Relaxed structures from a DFT study of gaseous PMe2(NHtBu); name: (tert-butylamino)dimethylphosphine

They can include metastable forms and fragments. An ion may have rearranged or come apart. Learned potentials proposed many of the starting structures.

The neutral form of PMe2(NHtBu) (6 C, 16 H, 1 N and 1 P atoms, singlet), relaxed in ωB97X-D3(BJ):
24
pbc="F F F"
P -0.778 -1.006 1.005
C -2.612 -1.009 1.021
H -2.973 -1.634 1.853
H -3.023 0.008 1.138
H -2.982 -1.435 0.078
C -0.502 -0.121 2.598
H -0.834 -0.754 3.435
H -1.053 0.834 2.639
H 0.571 0.082 2.73
C 1.969 0.402 -0.038
C 0.74 0.254 -0.95
C 0.634 1.469 -1.878
C 0.863 -1.023 -1.788
N -0.512 0.198 -0.17
H 1.884 1.308 0.584
H 2.898 0.475 -0.626
H 2.059 -0.469 0.631
H -0.246 1.378 -2.532
H 0.54 2.401 -1.296
H 1.532 1.557 -2.509
H -0.007 -1.126 -2.455
H 1.778 -0.997 -2.401
H 0.906 -1.912 -1.141
H -0.85 1.121 0.073

The cation of PMe2(NHtBu) (6 C, 16 H, 1 N and 1 P atoms, charge +1, doublet), relaxed in ωB97X-D3(BJ):
24
pbc="F F F"
P 1.349 0.256 -0.945
C 2.195 0.986 0.468
H 1.748 1.965 0.698
H 2.144 0.33 1.346
H 3.251 1.114 0.184
C 1.546 1.316 -2.383
H 1.015 0.886 -3.245
H 2.616 1.374 -2.629
H 1.163 2.325 -2.167
C -1.121 0.417 1.589
C -0.958 -0.593 0.448
C -0.149 -1.816 0.89
C -2.325 -1.024 -0.087
N -0.257 0.086 -0.695
H -1.667 1.31 1.248
H -0.151 0.734 1.999
H -1.693 -0.042 2.408
H 0.845 -1.54 1.277
H -0.019 -2.526 0.059
H -0.678 -2.332 1.704
H -2.9 -1.513 0.712
H -2.908 -0.155 -0.433
H -2.221 -1.742 -0.916
H -0.825 0.187 -1.529

The neutral form of PMe(NHtBu) (5 C, 13 H, 1 N and 1 P atoms, doublet), relaxed in ωB97X-D3(BJ):
20
pbc="F F F"
P -0.625 -1.393 1.41
C -1.329 -0.645 2.934
H -2.163 0.04 2.706
H -0.561 -0.093 3.5
H -1.715 -1.451 3.577
C 1.273 -1.036 -1.024
C 0.356 0.15 -0.706
C 1.139 1.461 -0.839
C -0.849 0.154 -1.659
N -0.1 0.049 0.69
H 0.732 -1.992 -0.953
H 2.121 -1.069 -0.323
H 1.665 -0.943 -2.049
H 1.494 1.599 -1.873
H 0.502 2.325 -0.585
H 2.009 1.463 -0.165
H -1.515 1.004 -1.438
H -0.526 0.235 -2.71
H -1.431 -0.774 -1.543
H -0.477 0.915 1.05

The cation of PMe(NHtBu) (5 C, 13 H, 1 N and 1 P atoms, charge +1, singlet), relaxed in ωB97X-D3(BJ):
20
pbc="F F F"
P -0.112 -1.122 1.662
C -1.158 -0.601 3.031
H -1.703 0.34 2.879
H -0.516 -0.526 3.927
H -1.869 -1.422 3.234
C 1.214 -1.065 -0.999
C 0.305 0.138 -0.772
C 1.097 1.449 -0.786
C -0.847 0.17 -1.782
N -0.327 0.038 0.588
H 0.656 -2.014 -0.969
H 2.032 -1.108 -0.263
H 1.669 -0.981 -1.996
H 1.545 1.594 -1.779
H 0.445 2.315 -0.585
H 1.907 1.433 -0.041
H -1.523 1.019 -1.595
H -0.438 0.287 -2.796
H -1.429 -0.763 -1.751
H -0.947 0.819 0.794

The anion of PMe(NHtBu) (5 C, 13 H, 1 N and 1 P atoms, charge -1, singlet), relaxed in ωB97X-D3(BJ):
20
pbc="F F F"
P -1.812 -0.513 1.213
C -0.843 -1.066 2.724
H -0.567 -0.222 3.382
H 0.082 -1.621 2.481
H -1.494 -1.747 3.305
C 1.031 -0.897 -0.354
C 0.17 0.337 -0.642
C 1.077 1.542 -0.937
C -0.726 0.059 -1.865
N -0.618 0.646 0.559
H 0.367 -1.724 -0.053
H 1.724 -0.689 0.478
H 1.614 -1.197 -1.244
H 1.707 1.367 -1.828
H 0.471 2.446 -1.124
H 1.731 1.743 -0.073
H -1.324 0.954 -2.111
H -0.137 -0.222 -2.759
H -1.419 -0.759 -1.612
H -1.036 1.562 0.459
